Relaxed surfaces of AlCdSbSe (Cc)

Miller indices refer to the conventional cell with roughly a = 8.6 Å, b = 8.6 Å, c = 7.5 Å, beta = 125.3°. A slab's termination, or an adsorbate's site, needn't be the most stable one. Unless it was free, the lattice is the bulk crystal's, which may come from another functional.

A (010) slab (6 Al, 6 Cd, 6 Sb and 6 Se atoms), relaxed in r2SCAN+rVV10:
24
Lattice="7.337 0 0 2.3339 7.1126 0 0 0 25.5562" pbc="T T F"
Sb 3.916 2.664 7.067
Se 8.325 6.309 7.11
Cd 1.522 3.808 7.842
Al 3.988 0.169 7.854
Al 4.768 3.477 9.43
Cd 9.466 7.097 9.416
Sb 4.7 6.109 9.486
Se 7.142 2.729 9.654
Se 3.45 2.717 11.434
Al 8.436 3.472 11.637
Sb 8.423 6.095 11.789
Cd 5.841 7.071 11.826
Cd 4.674 3.515 13.73
Sb 7.256 2.539 13.768
Al 9.603 7.029 13.919
Se 4.617 6.273 14.122
Se 8.309 6.286 15.903
Sb 3.533 2.552 16.07
Cd 8.299 3.54 16.14
Al 5.935 7.034 16.126
Cd 0.355 0.252 17.714
Al 5.155 3.725 17.702
Se 7.158 2.752 18.446
Sb 5.083 6.22 18.489

A (010) slab (6 Al, 6 Cd, 6 Sb and 6 Se atoms), relaxed in r2SCAN+rVV10:
24
Lattice="7.337 0 0 2.3339 7.1126 0 0 0 25.5254" pbc="T T F"
Sb 7.424 2.659 6.668
Se 4.675 6.34 7.5
Cd 5.132 3.583 7.835
Al 0.261 0.381 7.882
Cd 8.341 3.463 9.189
Se 8.329 6.29 9.263
Al 5.962 7.054 9.438
Sb 3.536 2.533 9.777
Sb 4.816 6.084 11.595
Cd 9.59 7.11 11.63
Se 7.135 2.752 11.672
Al 4.767 3.473 11.878
Al 8.435 3.473 13.648
Se 3.467 2.752 13.853
Sb 8.485 6.084 13.93
Cd 5.921 7.11 13.895
Sb 7.204 2.533 15.748
Al 9.631 7.054 16.088
Cd 4.672 3.463 16.336
Se 4.661 6.29 16.262
Al 3.93 0.381 17.644
Cd 1.464 3.583 17.69
Se 8.343 6.34 18.025
Sb 3.756 2.659 18.857

A (20-1) slab (6 Al, 6 Cd, 6 Sb and 6 Se atoms), relaxed in r2SCAN+rVV10 with the first 8 atoms held:
24
Lattice="7.4172 0 0 -2.2979 7.0522 0 0 0 25.4887" pbc="T T F"
Sb 1.964 0.076 11.537
Al 4.436 0.913 11.603
Cd -0.484 4.381 11.69
Se 4.373 3.381 11.778
Sb 3.263 6.897 13.711
Al 3.234 4.288 13.776
Cd 0.71 0.839 13.863
Se 0.868 3.583 13.952
Sb 4.251 3.787 6.719
Se -0.672 6.955 7.431
Cd 3.997 1.273 7.793
Al -0.97 4.58 7.801
Cd 3.358 4.344 9.333
Al 0.584 0.82 9.425
Sb 0.715 3.426 9.39
Se 5.641 0.084 9.602
Sb 4.646 3.495 15.806
Al -0.317 4.362 16.037
Cd 4.539 0.762 16.121
Se -0.367 6.893 16.163
Al 0.363 1.026 17.581
Cd 3.011 4.544 17.704
Se 5.821 0.026 18.377
Sb 0.544 3.513 18.39

A (110) slab (6 Al, 6 Cd, 6 Sb and 6 Se atoms), relaxed in r2SCAN+rVV10 with the first 10 atoms held:
24
Lattice="6.1555 0 0 2.9818 6.7038 0 0 0 30.0738" pbc="T T F"
Cd 8.308 5.568 11.863
Se 3.75 3.492 12.7
Al 2.315 1.553 13.239
Se 6.583 6.248 13.899
Al 5.239 4.267 14.519
Sb 6.815 2.278 15.132
Cd 5.279 0.163 15.987
Sb 3.871 4.864 16.669
Cd 2.166 2.825 17.374
Se 3.763 0.749 18.21
Se 3.812 6.216 7.223
Se 3.6 2.283 8.25
Al 2.714 4.498 8.325
Al 2.211 0.379 8.955
Sb 6.726 5.042 9.661
Cd 5.241 2.814 10.342
Sb 0.884 0.901 11.178
Al 5.305 5.532 18.715
Se 6.568 3.476 19.418
Al 5.154 1.549 20.116
Sb 3.527 6.159 20.567
Cd 2.44 3.685 21.161
Cd 2.42 0.456 22.177
Sb 4.327 2.258 22.561

A (221) slab (10 Al, 10 Cd, 10 Sb and 10 Se atoms), relaxed in r2SCAN+rVV10 with the first 8 atoms held:
40
Lattice="6.1555 0 0 -0.205 17.0654 0 0 0 23.2942" pbc="T T F"
Sb 0.634 6.95 11.519
Sb 0.864 2.557 11.645
Cd 5.253 4.673 11.646
Al 5.213 9.031 11.582
Se 0.401 11.106 11.634
Cd 5.314 0.4 11.653
Al 5.271 13.22 11.658
Se 0.55 15.23 11.775
Sb 0.833 11.409 6.695
Sb 1.16 6.913 6.948
Se 0.508 15.536 7.256
Se 0.824 2.513 7.468
Cd 5.768 9.126 7.673
Al 5.676 13.346 7.747
Al 5.879 0.48 8
Cd 5.708 4.999 7.986
Cd 2.003 11.046 9.22
Sb 3.741 0.584 9.37
Al 2.246 2.717 9.432
Al 2.188 6.936 9.357
Se 3.532 4.787 9.518
Sb 3.793 13.179 9.502
Cd 2.096 15.317 9.522
Se 3.752 8.879 9.58
Sb 3.729 8.954 13.746
Sb 3.639 13.357 13.72
Se 3.598 0.441 13.778
Cd 2.157 6.727 13.807
Al 2.226 2.49 13.907
Se 3.742 4.526 13.905
Cd 2.028 11.151 13.884
Al 1.999 15.414 13.917
Al 5.721 4.687 15.251
Al 5.707 8.909 15.357
Cd 5.75 0.348 15.492
Cd 5.668 13.19 15.571
Se 0.451 6.778 16.024
Sb 0.93 2.731 16.19
Se 0.66 10.753 16.182
Sb 1.001 15.352 16.331
